Relaxed structures: Pm-3m YB6(110) on I-42d CuInS2(110)

2 cells of YB6(110) on 1 of CuInS2(110), with [1-1-1] along [1-11]; the film is strained by −3.9% and −4.9% in the plane and +3.1% along its normal. The learned potential PET-MAD placed the film on the substrate, for up to three pairs of terminations. DFT then relaxed up to 6 Å on each side of the interface, with the rest of the substrate held and the rest of the film rigid, and the same atoms of each slab alone.

The interface (48 B, 12 Cu, 12 In, 24 S and 8 Y atoms), relaxed in r2SCAN+rVV10:
104
Lattice="6.7768 0 0 -2.3177 6.3681 0 0 0 48" pbc="T T F"
S 1.046 3.769 6.956
S 5.702 0.843 7.08
In 1.35 5.997 7.688
Cu -0.854 2.984 7.756
Cu 2.058 3.312 8.938
S 4.342 3.916 9.025
In 0.067 0.03 9.105
S 2.329 0.976 9.245
S 1.138 4.064 10.93
In 5.593 3.179 11.039
Cu 1.089 6.367 11.039
S 5.591 0.704 11.165
S 2.187 0.704 12.876
Cu 0 0 12.989
In 2.23 3.184 12.989
S 4.546 4.072 13.102
S 5.705 0.888 14.82
In 3.388 0 14.932
Cu -1.159 3.184 14.932
S 1.028 3.888 15.045
S 4.416 3.888 16.763
In 0 0 16.876
Cu 2.23 3.184 16.876
S 2.316 0.888 16.989
S 1.157 4.072 18.707
Cu 3.388 0 18.819
In -1.159 3.184 18.819
S 5.575 0.704 18.932
S 2.187 0.704 20.65
Cu 0 0 20.763
In 2.23 3.184 20.763
S 4.546 4.072 20.876
S 5.705 0.888 22.594
In 3.388 0 22.706
Cu -1.159 3.184 22.706
S 1.028 3.888 22.819
S 4.385 3.895 24.501
In 0.006 0 24.645
S 2.304 0.932 24.736
Cu 2.195 3.226 24.698
In 5.615 3.186 26.527
S 1.124 4.121 26.514
Cu 3.362 0.035 26.555
S 5.575 0.708 26.705
Cu -1.982 6.347 28.183
S 2.334 0.952 28.374
S 4.401 4.116 28.488
In 1.567 3.583 28.972
B 3.09 0.314 29.934
B 5.22 3.358 30.001
B -0.205 2.547 30.217
B 1.943 5.651 30.246
B 2.203 0.782 31.287
B 0.73 1.797 31.315
B 4.383 3.945 31.31
B 2.939 4.987 31.346
Y 4.914 1.268 31.952
B 0.817 0.307 32.162
B 2.145 2.223 32.202
B 3.021 3.505 32.218
B 4.373 5.409 32.182
Y 0.252 4.473 32.3
B 2.196 0.76 33.067
B 0.779 1.731 33.093
B 4.418 3.957 33.08
B 3.023 4.957 33.109
B 3.055 0.166 34.309
B -0.084 2.348 34.323
B 5.283 3.348 34.309
B 2.156 5.555 34.335
Y 2.599 2.856 35.027
B 4.417 0.638 35.2
B 5.311 1.906 35.2
B -0.12 3.813 35.191
B 0.771 5.086 35.195
Y -1.95 6.047 35.218
B 3.046 0.169 36.076
B -0.089 2.373 36.081
B 5.276 3.353 36.076
B 2.14 5.557 36.081
B 2.192 0.771 37.3
B 0.771 1.768 37.3
B 4.421 3.955 37.3
B 3 4.953 37.3
B 0.812 0.315 38.162
B 2.149 2.224 38.163
B 3.041 3.499 38.162
B 4.379 5.408 38.163
Y 4.88 1.276 38.362
Y 0.333 4.46 38.362
B 2.207 0.761 39.053
B 0.755 1.779 39.052
B 4.437 3.945 39.053
B 2.984 4.963 39.052
B 3.015 0.197 40.355
B -0.056 2.344 40.351
B 5.245 3.381 40.355
B 2.174 5.528 40.351
Y 2.587 2.865 40.697
Y -1.96 6.05 40.697
B 4.427 0.637 41.087
B 5.314 1.9 41.086
B -0.121 3.821 41.087
B 0.766 5.084 41.086

The strained slab of Pm-3m YB6(110) alone (48 B and 8 Y atoms), relaxed in r2SCAN+rVV10:
56
Lattice="6.7768 0 0 -2.3177 6.3681 0 0 0 24" pbc="T T F"
B 3.123 0.13 6.545
B -0.216 2.468 6.546
B 5.352 3.314 6.545
B 2.014 5.652 6.546
B 2.152 0.809 7.572
B 0.755 1.788 7.574
B 4.381 3.993 7.572
B 2.984 4.972 7.574
Y 4.842 1.299 8.245
Y 0.295 4.483 8.245
B 0.784 0.342 8.486
B 2.123 2.254 8.486
B 3.014 3.526 8.486
B 4.353 5.438 8.486
B 2.162 0.801 9.364
B 0.746 1.793 9.366
B 4.391 3.986 9.364
B 2.976 4.977 9.366
B 3.023 0.198 10.609
B -0.115 2.395 10.611
B 5.252 3.382 10.609
B 2.114 5.579 10.611
Y 2.567 2.889 11.292
Y -1.98 6.073 11.292
B 4.395 0.66 11.489
B 5.288 1.932 11.489
B -0.152 3.845 11.489
B 0.741 5.116 11.489
B 3.019 0.196 12.37
B -0.116 2.4 12.375
B 5.248 3.38 12.37
B 2.113 5.584 12.375
B 2.164 0.798 13.595
B 0.744 1.796 13.595
B 4.394 3.982 13.595
B 2.973 4.98 13.595
B 0.785 0.342 14.457
B 2.122 2.251 14.457
B 3.014 3.526 14.457
B 4.352 5.435 14.457
Y 4.853 1.303 14.657
Y 0.306 4.487 14.657
B 2.18 0.788 15.348
B 0.728 1.806 15.347
B 4.41 3.972 15.348
B 2.957 4.99 15.347
B -0.083 2.371 16.646
B 2.147 5.555 16.646
B 2.988 0.224 16.65
B 5.217 3.408 16.65
Y 2.56 2.893 16.991
Y -1.987 6.077 16.991
B 4.399 0.664 17.382
B 5.286 1.927 17.381
B -0.148 3.848 17.382
B 0.739 5.111 17.381

The interface (48 B, 12 Cu, 12 In, 24 S and 8 Y atoms), relaxed in r2SCAN+rVV10:
104
Lattice="6.7768 0 0 -2.3177 6.3681 0 0 0 48" pbc="T T F"
S 1.046 3.769 6.71
S 5.702 0.843 6.834
In 1.35 5.997 7.442
Cu -0.854 2.984 7.51
Cu 2.058 3.312 8.692
S 4.342 3.916 8.779
In 0.067 0.03 8.859
S 2.329 0.976 8.999
S 1.138 4.064 10.684
In 5.593 3.179 10.794
Cu 1.089 6.367 10.794
S 5.591 0.704 10.919
S 2.187 0.704 12.63
Cu 0 0 12.743
In 2.23 3.184 12.743
S 4.546 4.072 12.856
S 5.705 0.888 14.574
In 3.388 0 14.687
Cu -1.159 3.184 14.687
S 1.028 3.888 14.8
S 4.416 3.888 16.518
In 0 0 16.63
Cu 2.23 3.184 16.63
S 2.316 0.888 16.743
S 1.157 4.072 18.461
Cu 3.388 0 18.574
In -1.159 3.184 18.574
S 5.575 0.704 18.687
S 2.187 0.704 20.405
Cu 0 0 20.517
In 2.23 3.184 20.517
S 4.546 4.072 20.63
S 5.705 0.888 22.348
In 3.388 0 22.461
Cu -1.159 3.184 22.461
S 1.028 3.888 22.574
S 4.415 3.908 24.252
Cu 2.261 3.166 24.361
In -0.008 0.023 24.468
S 2.329 0.902 24.507
S 1.145 4.169 26.077
In -1.099 3.157 26.237
Cu 3.488 0.091 26.336
S 5.669 0.719 26.625
S 2.273 0.786 28.126
In 2.058 3.296 28.184
S 4.481 4.142 28.155
Cu 0.182 0.033 28.893
B 0.913 3.108 30.296
B 1.996 4.621 30.317
B -0.041 1.734 30.389
B 2.96 5.991 30.367
Y 2.668 0.634 30.785
Y 4.879 3.812 30.831
B -0.027 0.151 31.075
B 5.287 1.174 31.105
B 2.172 3.35 31.447
B 0.779 4.335 31.44
B 4.522 1.7 32.539
B -1.552 5.96 32.499
B 3.056 2.721 32.606
B -0.111 4.947 32.607
B 2.145 0.045 33.445
B 3.121 1.259 33.45
B 4.455 3.169 33.447
B -1.512 4.502 33.443
Y 0.419 2.326 33.532
Y 2.534 5.348 33.505
B 4.493 1.723 34.331
B -0.145 4.969 34.348
B -1.562 5.962 34.301
B 3.084 2.708 34.354
B -0.056 0.167 35.573
B 5.317 1.149 35.585
B 2.193 3.337 35.561
B 0.752 4.346 35.562
B -0.086 1.612 36.455
B 0.805 2.883 36.455
B 2.143 4.796 36.455
B 3.035 6.067 36.455
Y 2.639 0.668 36.664
Y 4.869 3.852 36.664
B -0.053 0.166 37.333
B 5.321 1.148 37.331
B 2.176 3.35 37.333
B 0.774 4.332 37.331
B 4.452 1.762 38.539
B 3.053 2.742 38.539
B -0.095 4.946 38.539
B -1.494 5.926 38.539
B 2.189 0.022 39.414
B 3.084 1.299 39.413
B 4.418 3.206 39.414
B -1.464 4.483 39.413
Y 0.358 2.257 39.598
Y 2.588 5.441 39.598
B 4.436 1.774 40.337
B 3.067 2.732 40.335
B -0.111 4.958 40.337
B -1.481 5.916 40.335
B 6.622 0.241 41.334
B 5.424 1.078 41.339
B 2.075 3.425 41.334
B 0.876 4.262 41.339

The strained slab of Pm-3m YB6(110) alone (48 B and 8 Y atoms), relaxed in r2SCAN+rVV10:
56
Lattice="6.7768 0 0 -2.3177 6.3681 0 0 0 24" pbc="T T F"
B -0.087 1.576 6.481
B 0.829 2.883 6.481
B 2.143 4.76 6.481
B 3.058 6.067 6.481
Y 2.645 0.637 6.926
Y 4.875 3.821 6.926
B -0.001 0.117 7.279
B 5.29 1.158 7.279
B 2.229 3.301 7.279
B 0.743 4.342 7.278
B 4.492 1.716 8.609
B 3.027 2.743 8.609
B -0.055 4.9 8.609
B -1.52 5.927 8.609
Y 0.368 2.228 9.251
Y 2.598 5.412 9.251
B 3.092 1.276 9.478
B 4.427 3.183 9.478
B -1.455 4.46 9.478
B -0.12 6.367 9.478
B 4.462 1.739 10.378
B 3.058 2.722 10.378
B -0.085 4.923 10.378
B -1.489 5.906 10.378
B -0.035 0.146 11.614
B 5.329 1.135 11.614
B 2.194 3.33 11.614
B 0.781 4.319 11.614
B -0.073 1.597 12.5
B 0.818 2.868 12.5
B 2.157 4.781 12.5
B 3.048 6.052 12.5
Y 2.652 0.653 12.709
Y 4.882 3.837 12.709
B -0.04 0.151 13.378
B 5.335 1.133 13.376
B 2.19 3.335 13.378
B 0.787 4.317 13.376
B 4.465 1.747 14.584
B 3.066 2.727 14.584
B -0.082 4.931 14.584
B -1.481 5.911 14.584
B 2.202 0.007 15.459
B 3.097 1.284 15.458
B 4.432 3.191 15.459
B -1.45 4.468 15.458
Y 0.372 2.242 15.643
Y 2.601 5.426 15.643
B 4.449 1.759 16.382
B 3.08 2.717 16.381
B -0.098 4.943 16.382
B -1.467 5.901 16.381
B 6.635 0.226 17.379
B 5.437 1.063 17.384
B 2.088 3.41 17.379
B 0.89 4.247 17.384
